Relaxed surfaces of CeScO3 (Pnma)

Miller indices refer to the conventional cell with roughly a = 5.8 Å, b = 8.0 Å, c = 5.6 Å. A slab's termination, or an adsorbate's site, needn't be the most stable one. Unless it was free, the lattice is the bulk crystal's, which may come from another functional.

A (121) slab with OH added as an adsorbate (12 Ce, 1 H, 37 O and 12 Sc atoms, net moment 11 μB), relaxed in r2SCAN with the first 35 atoms held:
62
Lattice="8.08 0 0 -0.2438 11.402 0 0 0 23.7503" pbc="T T F"
O 3.903 1.892 6.842
O 7.905 3.672 6.945
O 4.07 7.684 6.936
O 7.789 9.436 6.87
O 2.029 5.483 7.278
Ce 2.034 3.013 7.634
Ce 5.936 2.891 7.706
Sc 4.13 0.155 7.824
Sc 0.072 5.5 7.84
Ce 2.081 8.511 7.849
Sc -0.119 11.165 7.782
O 6.25 0.542 7.863
Sc 3.941 5.885 7.853
Ce 6.108 8.362 7.914
O 1.977 10.846 7.887
O 6.053 5.746 8.077
O 0.241 7.399 8.815
O 3.805 3.987 8.874
O 4.476 9.747 8.919
O 0.749 1.578 8.99
O 3.432 6.922 9.463
O 7.678 10.278 9.549
O 3.9 1.023 9.613
O 0.38 4.595 9.589
O 6.177 2.747 10.044
Ce 6.092 0.124 10.393
Ce 1.929 0.081 10.512
Sc 0.119 2.826 10.626
Sc 4.159 2.826 10.625
O 6.064 7.92 10.631
Sc -0.003 8.527 10.626
Sc 4.037 8.527 10.626
O 2.01 9.135 10.624
Ce 6.388 5.572 10.738
Ce 2.223 5.528 10.858
O 2.149 2.886 11.235
O 7.937 1.027 11.605
O 4.402 4.686 11.582
O 0.418 6.763 11.68
O 4.65 10.128 11.786
O 4.604 1.688 12.332
O 7.485 4.059 12.279
O 3.559 7.339 12.307
O -0.202 9.606 12.423
O 2.01 11.254 12.982
O 6.118 6.346 13.296
Ce 1.978 8.711 13.295
Sc 0.207 0.154 13.358
O 2.083 5.089 13.357
Sc 4.222 5.588 13.378
Ce 5.958 8.702 13.368
Sc 0.113 5.903 13.457
Sc 4.084 11.252 13.532
Ce 2.471 2.753 13.637
Ce 6.23 2.586 13.706
O 6.129 11.351 13.894
O 0.448 1.97 14.263
O 3.93 9.39 14.317
O 4.556 3.927 14.355
O 0.452 7.587 14.391
O 3.938 1.285 14.994
H 3.922 1.08 15.93

A (121) slab with OH added as an adsorbate (12 Ce, 1 H, 37 O and 12 Sc atoms, net moment 11 μB), relaxed in r2SCAN with the first 35 atoms held:
62
Lattice="8.08 0 0 -0.2438 11.402 0 0 0 23.7503" pbc="T T F"
O 3.903 1.892 6.842
O 7.905 3.672 6.945
O 4.07 7.684 6.936
O 7.789 9.436 6.87
O 2.029 5.483 7.278
Ce 2.034 3.013 7.634
Ce 5.936 2.891 7.706
Sc 4.13 0.155 7.824
Sc 0.072 5.5 7.84
Ce 2.081 8.511 7.849
Sc -0.119 11.165 7.782
O 6.25 0.542 7.863
Sc 3.941 5.885 7.853
Ce 6.108 8.362 7.914
O 1.977 10.846 7.887
O 6.053 5.746 8.077
O 0.241 7.399 8.815
O 3.805 3.987 8.874
O 4.476 9.747 8.919
O 0.749 1.578 8.99
O 3.432 6.922 9.463
O 7.678 10.278 9.549
O 3.9 1.023 9.613
O 0.38 4.595 9.589
O 6.177 2.747 10.044
Ce 6.092 0.124 10.393
Ce 1.929 0.081 10.512
Sc 0.119 2.826 10.626
Sc 4.159 2.826 10.625
O 6.064 7.92 10.631
Sc -0.003 8.527 10.626
Sc 4.037 8.527 10.626
O 2.01 9.135 10.624
Ce 6.388 5.572 10.738
Ce 2.223 5.528 10.858
O 2.139 2.914 11.201
O 7.964 1.015 11.599
O 4.4 4.656 11.598
O 0.406 6.751 11.668
O 4.667 10.144 11.772
O 7.529 4.035 12.233
O 3.559 7.325 12.309
O 4.49 1.701 12.405
O 7.832 9.629 12.414
O 2.025 11.221 13.088
O 6.067 6.292 13.216
O 2.094 5.115 13.305
Ce 1.949 8.684 13.315
Sc 0.168 0.13 13.365
Sc 4.191 5.528 13.388
Ce 6.001 8.562 13.389
Sc 4.143 11.2 13.378
Ce 2.408 2.812 13.535
Sc 0.065 5.822 13.581
Ce 6.399 2.751 13.797
O 6.309 0.158 13.965
O 0.527 1.888 14.242
O 3.981 9.372 14.278
O 4.393 3.797 14.385
O 0.282 7.644 14.356
O 7.541 4.483 15.058
H 7.311 4.797 15.934

A (121) slab with OH added as an adsorbate (12 Ce, 1 H, 37 O and 12 Sc atoms, net moment 11 μB), relaxed in r2SCAN with the first 35 atoms held:
62
Lattice="8.08 0 0 -0.2438 11.402 0 0 0 23.7503" pbc="T T F"
O 3.903 1.892 6.842
O 7.905 3.672 6.945
O 4.07 7.684 6.936
O 7.789 9.436 6.87
O 2.029 5.483 7.278
Ce 2.034 3.013 7.634
Ce 5.936 2.891 7.706
Sc 4.13 0.155 7.824
Sc 0.072 5.5 7.84
Ce 2.081 8.511 7.849
Sc -0.119 11.165 7.782
O 6.25 0.542 7.863
Sc 3.941 5.885 7.853
Ce 6.108 8.362 7.914
O 1.977 10.846 7.887
O 6.053 5.746 8.077
O 0.241 7.399 8.815
O 3.805 3.987 8.874
O 4.476 9.747 8.919
O 0.749 1.578 8.99
O 3.432 6.922 9.463
O 7.678 10.278 9.549
O 3.9 1.023 9.613
O 0.38 4.595 9.589
O 6.177 2.747 10.044
Ce 6.092 0.124 10.393
Ce 1.929 0.081 10.512
Sc 0.119 2.826 10.626
Sc 4.159 2.826 10.625
O 6.064 7.92 10.631
Sc -0.003 8.527 10.626
Sc 4.037 8.527 10.626
O 2.01 9.135 10.624
Ce 6.388 5.572 10.738
Ce 2.223 5.528 10.858
O 2.144 2.92 11.196
O 7.94 1.043 11.64
O 4.426 4.656 11.624
O 0.36 6.71 11.663
O 4.585 10.197 11.712
O 7.511 4.06 12.245
O 3.42 7.253 12.311
O 4.52 1.723 12.354
O 7.871 9.602 12.421
O 2.311 0.031 13.078
O 2.062 5.013 13.334
Sc 4.192 5.56 13.402
Sc 0.121 5.788 13.42
O 6.096 6.29 13.429
Sc 4.149 11.163 13.355
Sc 0.221 0.157 13.535
Ce 2.431 2.739 13.52
Ce 1.957 8.748 13.452
Ce 6.266 2.623 13.604
Ce 6.35 8.625 13.816
O 6.254 0.309 13.921
O 0.439 2.045 14.287
O 4.039 9.393 14.312
O 4.422 3.774 14.375
O 0.397 7.441 14.396
O 0.122 10.071 14.991
H 0.189 10.228 15.934

A (121) slab with O2H added as an adsorbate (12 Ce, 1 H, 38 O and 12 Sc atoms, net moment 11 μB), relaxed in r2SCAN with the first 35 atoms held:
63
Lattice="8.08 0 0 -0.2438 11.402 0 0 0 23.7503" pbc="T T F"
O 3.903 1.892 6.842
O 7.905 3.672 6.945
O 4.07 7.684 6.936
O 7.789 9.436 6.87
O 2.029 5.483 7.278
Ce 2.034 3.013 7.634
Ce 5.936 2.891 7.706
Sc 4.13 0.155 7.824
Sc 0.072 5.5 7.84
Ce 2.081 8.511 7.849
Sc -0.119 11.165 7.782
O 6.25 0.542 7.863
Sc 3.941 5.885 7.853
Ce 6.108 8.362 7.914
O 1.977 10.846 7.887
O 6.053 5.746 8.077
O 0.241 7.399 8.815
O 3.805 3.987 8.874
O 4.476 9.747 8.919
O 0.749 1.578 8.99
O 3.432 6.922 9.463
O 7.678 10.278 9.549
O 3.9 1.023 9.613
O 0.38 4.595 9.589
O 6.177 2.747 10.044
Ce 6.092 0.124 10.393
Ce 1.929 0.081 10.512
Sc 0.119 2.826 10.626
Sc 4.159 2.826 10.625
O 6.064 7.92 10.631
Sc -0.003 8.527 10.626
Sc 4.037 8.527 10.626
O 2.01 9.135 10.624
Ce 6.388 5.572 10.738
Ce 2.223 5.528 10.858
O 2.147 2.906 11.183
O 7.918 1.041 11.641
O 4.439 4.66 11.605
O 0.4 6.762 11.719
O 4.639 10.151 11.775
O 7.546 4.066 12.243
O 4.535 1.699 12.327
O 3.622 7.333 12.372
O 7.806 9.59 12.412
O 2.285 0.066 13.038
O 2.102 4.996 13.261
Sc 4.205 5.49 13.421
O 6.127 6.243 13.432
Ce 5.878 8.599 13.385
Ce 1.927 8.745 13.439
Sc 4.103 11.232 13.36
Ce 2.387 2.704 13.509
Sc 0.154 5.801 13.453
Sc 0.174 0.069 13.552
Ce 6.306 2.598 13.59
O 6.24 0.273 13.922
O 0.408 2.021 14.262
O 4.42 3.72 14.348
O 3.938 9.45 14.286
O 0.726 7.288 14.556
O 0.546 10.091 15.013
H -0.13 8.36 15.3
O 7.471 9.258 15.361

A (121) slab with O2H added as an adsorbate (12 Ce, 1 H, 38 O and 12 Sc atoms, net moment 11 μB), relaxed in r2SCAN with the first 35 atoms held:
63
Lattice="8.08 0 0 -0.2438 11.402 0 0 0 23.7503" pbc="T T F"
O 3.903 1.892 6.842
O 7.905 3.672 6.945
O 4.07 7.684 6.936
O 7.789 9.436 6.87
O 2.029 5.483 7.278
Ce 2.034 3.013 7.634
Ce 5.936 2.891 7.706
Sc 4.13 0.155 7.824
Sc 0.072 5.5 7.84
Ce 2.081 8.511 7.849
Sc -0.119 11.165 7.782
O 6.25 0.542 7.863
Sc 3.941 5.885 7.853
Ce 6.108 8.362 7.914
O 1.977 10.846 7.887
O 6.053 5.746 8.077
O 0.241 7.399 8.815
O 3.805 3.987 8.874
O 4.476 9.747 8.919
O 0.749 1.578 8.99
O 3.432 6.922 9.463
O 7.678 10.278 9.549
O 3.9 1.023 9.613
O 0.38 4.595 9.589
O 6.177 2.747 10.044
Ce 6.092 0.124 10.393
Ce 1.929 0.081 10.512
Sc 0.119 2.826 10.626
Sc 4.159 2.826 10.625
O 6.064 7.92 10.631
Sc -0.003 8.527 10.626
Sc 4.037 8.527 10.626
O 2.01 9.135 10.624
Ce 6.388 5.572 10.738
Ce 2.223 5.528 10.858
O 2.148 2.884 11.223
O 7.943 1.024 11.608
O 4.406 4.674 11.599
O 0.409 6.763 11.678
O 4.646 10.127 11.787
O 4.624 1.675 12.297
O 7.5 4.063 12.267
O 3.563 7.327 12.311
O -0.194 9.611 12.434
O 2.024 11.302 13.031
O 2.074 5.084 13.338
O 6.11 6.316 13.318
Ce 1.985 8.703 13.311
Sc 0.207 0.141 13.365
Sc 4.207 5.569 13.389
Ce 5.95 8.675 13.367
Sc 0.113 5.891 13.455
Sc 4.095 11.251 13.541
Ce 2.439 2.737 13.608
Ce 6.258 2.557 13.682
O 6.116 11.399 13.883
O 0.418 1.979 14.233
O 3.952 9.368 14.297
O 4.471 3.898 14.403
O 0.463 7.574 14.384
O 3.813 1.26 15.043
H 4.616 2.78 15.787
O 4.864 1.828 15.88

A (121) slab with O2H added as an adsorbate (12 Ce, 1 H, 38 O and 12 Sc atoms, net moment 11 μB), relaxed in r2SCAN with the first 35 atoms held:
63
Lattice="8.08 0 0 -0.2438 11.402 0 0 0 23.7503" pbc="T T F"
O 3.903 1.892 6.842
O 7.905 3.672 6.945
O 4.07 7.684 6.936
O 7.789 9.436 6.87
O 2.029 5.483 7.278
Ce 2.034 3.013 7.634
Ce 5.936 2.891 7.706
Sc 4.13 0.155 7.824
Sc 0.072 5.5 7.84
Ce 2.081 8.511 7.849
Sc -0.119 11.165 7.782
O 6.25 0.542 7.863
Sc 3.941 5.885 7.853
Ce 6.108 8.362 7.914
O 1.977 10.846 7.887
O 6.053 5.746 8.077
O 0.241 7.399 8.815
O 3.805 3.987 8.874
O 4.476 9.747 8.919
O 0.749 1.578 8.99
O 3.432 6.922 9.463
O 7.678 10.278 9.549
O 3.9 1.023 9.613
O 0.38 4.595 9.589
O 6.177 2.747 10.044
Ce 6.092 0.124 10.393
Ce 1.929 0.081 10.512
Sc 0.119 2.826 10.626
Sc 4.159 2.826 10.625
O 6.064 7.92 10.631
Sc -0.003 8.527 10.626
Sc 4.037 8.527 10.626
O 2.01 9.135 10.624
Ce 6.388 5.572 10.738
Ce 2.223 5.528 10.858
O 2.141 2.897 11.201
O 7.954 1.011 11.605
O 4.414 4.657 11.583
O 0.413 6.765 11.687
O 4.661 10.14 11.778
O 7.538 4.032 12.23
O 3.585 7.337 12.321
O 4.504 1.695 12.393
O 7.842 9.619 12.446
O 2.019 11.271 13.113
O 2.122 5.105 13.226
O 6.079 6.281 13.205
Ce 1.942 8.66 13.32
Sc 0.164 0.138 13.374
Sc 4.199 5.521 13.378
Ce 5.975 8.547 13.377
Sc 4.131 11.195 13.385
Ce 2.391 2.808 13.54
Sc 0.079 5.785 13.606
Ce 6.358 2.713 13.754
O 6.297 0.175 13.969
O 0.47 1.931 14.236
O 3.975 9.376 14.284
O 4.381 3.784 14.366
O 0.354 7.593 14.395
O 7.254 4.584 15.119
O 0.575 4.597 15.559
H 0.534 5.228 16.292

A (121) slab with O2H added as an adsorbate (12 Ce, 1 H, 38 O and 12 Sc atoms, net moment 11 μB), relaxed in r2SCAN with the first 35 atoms held:
63
Lattice="8.08 0 0 -0.2438 11.402 0 0 0 23.7503" pbc="T T F"
O 3.903 1.892 6.842
O 7.905 3.672 6.945
O 4.07 7.684 6.936
O 7.789 9.436 6.87
O 2.029 5.483 7.278
Ce 2.034 3.013 7.634
Ce 5.936 2.891 7.706
Sc 4.13 0.155 7.824
Sc 0.072 5.5 7.84
Ce 2.081 8.511 7.849
Sc -0.119 11.165 7.782
O 6.25 0.542 7.863
Sc 3.941 5.885 7.853
Ce 6.108 8.362 7.914
O 1.977 10.846 7.887
O 6.053 5.746 8.077
O 0.241 7.399 8.815
O 3.805 3.987 8.874
O 4.476 9.747 8.919
O 0.749 1.578 8.99
O 3.432 6.922 9.463
O 7.678 10.278 9.549
O 3.9 1.023 9.613
O 0.38 4.595 9.589
O 6.177 2.747 10.044
Ce 6.092 0.124 10.393
Ce 1.929 0.081 10.512
Sc 0.119 2.826 10.626
Sc 4.159 2.826 10.625
O 6.064 7.92 10.631
Sc -0.003 8.527 10.626
Sc 4.037 8.527 10.626
O 2.01 9.135 10.624
Ce 6.388 5.572 10.738
Ce 2.223 5.528 10.858
O 2.149 2.875 11.234
O 7.925 1.033 11.631
O 4.405 4.678 11.576
O 0.412 6.764 11.682
O 4.642 10.132 11.801
O 4.645 1.646 12.296
O 7.503 4.059 12.274
O 3.537 7.298 12.274
O -0.186 9.619 12.419
O 2.023 11.287 13.042
O 6.113 6.318 13.305
Ce 1.993 8.692 13.294
Sc 0.206 0.137 13.379
O 2.075 5.08 13.359
Sc 4.215 5.566 13.377
Ce 5.968 8.683 13.36
Sc 0.112 5.896 13.457
Ce 2.436 2.746 13.623
Sc 4.089 11.251 13.571
Ce 6.248 2.575 13.667
O 6.126 11.324 13.958
O 0.426 1.967 14.271
O 4.525 3.872 14.311
O 3.981 9.282 14.268
O 0.453 7.583 14.384
O 4.051 1.469 15.033
O 3.673 0.218 15.704
H 4.446 0.05 16.262

A (121) slab (12 Ce, 36 O and 12 Sc atoms, net moment 12 μB), relaxed in r2SCAN with the first 35 atoms held:
60
Lattice="8.08 0 0 -0.2438 11.402 0 0 0 23.7503" pbc="T T F"
O 3.903 1.892 6.842
O 7.905 3.672 6.945
O 4.07 7.684 6.936
O 7.789 9.436 6.87
O 2.029 5.483 7.278
Ce 2.034 3.013 7.634
Ce 5.936 2.891 7.706
Sc 4.13 0.155 7.824
Sc 0.072 5.5 7.84
Ce 2.081 8.511 7.849
Sc -0.119 11.165 7.782
O 6.25 0.542 7.863
Sc 3.941 5.885 7.853
Ce 6.108 8.362 7.914
O 1.977 10.846 7.887
O 6.053 5.746 8.077
O 0.241 7.399 8.815
O 3.805 3.987 8.874
O 4.476 9.747 8.919
O 0.749 1.578 8.99
O 3.432 6.922 9.463
O 7.678 10.278 9.549
O 3.9 1.023 9.613
O 0.38 4.595 9.589
O 6.177 2.747 10.044
Ce 6.092 0.124 10.393
Ce 1.929 0.081 10.512
Sc 0.119 2.826 10.626
Sc 4.159 2.826 10.625
O 6.064 7.92 10.631
Sc -0.003 8.527 10.626
Sc 4.037 8.527 10.626
O 2.01 9.135 10.624
Ce 6.388 5.572 10.738
Ce 2.223 5.528 10.858
O 2.142 2.903 11.205
O 4.419 4.632 11.634
O 7.938 1.053 11.657
O 0.398 6.781 11.703
O 4.636 10.132 11.791
O 7.569 4.075 12.254
O 3.607 7.312 12.339
O 4.519 1.668 12.369
O 7.848 9.65 12.451
O 2.023 11.333 13.182
Ce 1.97 8.688 13.344
Sc 0.166 0.16 13.411
O 2.071 5.109 13.377
Sc 4.187 5.498 13.427
O 6.101 6.205 13.37
Ce 5.987 8.543 13.406
Sc 4.133 11.173 13.404
Ce 2.384 2.755 13.545
Sc 0.115 5.886 13.471
Ce 6.28 2.644 13.616
O 6.29 0.176 13.969
O 0.407 1.99 14.302
O 4.019 9.379 14.324
O 4.41 3.758 14.407
O 0.306 7.604 14.39
